Relaxed structures from a DFT study of the gas-phase silylation PtCl2(CO)2 + SiH2Cl2 → Pt(SiHCl2)Cl(CO)2 + HCl

They can include metastable forms and fragments. Learned potentials proposed many of the starting structures.

A free molecule (2 C, 3 Cl, 1 H, 2 O, 1 Pt and 1 Si atoms, singlet), relaxed in ωB97X-D3(BJ):
10
pbc="F F F"
Pt 0.586 0.319 0.158
C -0.722 1.65 -0.042
O -1.507 2.46 -0.155
C 2.192 1.462 0.853
O 3.105 1.999 1.234
Cl 1.938 -1.534 0.299
Cl -1.691 -2.199 1.153
Si -0.949 -1.304 -0.532
H -0.386 -2.332 -1.419
Cl -2.566 -0.522 -1.549

An intermediate (2 C, 4 Cl, 2 H, 2 O, 1 Pt and 1 Si atoms, singlet), relaxed in ωB97X-D3(BJ):
12
pbc="F F F"
Pt 0.627 -0.02 0.411
C -0.06 -2.02 0.498
O -0.392 -3.079 0.657
C 1.499 -0.075 -1.3
O 2.055 -0.083 -2.278
Cl 2.709 -0.904 1.329
Cl -0.408 0.312 2.447
Cl -1.188 1.528 -2.272
Si -1.352 1.002 -0.287
H -1.696 2.223 0.449
H 1.1 1.453 0.509
Cl -2.892 -0.336 -0.164
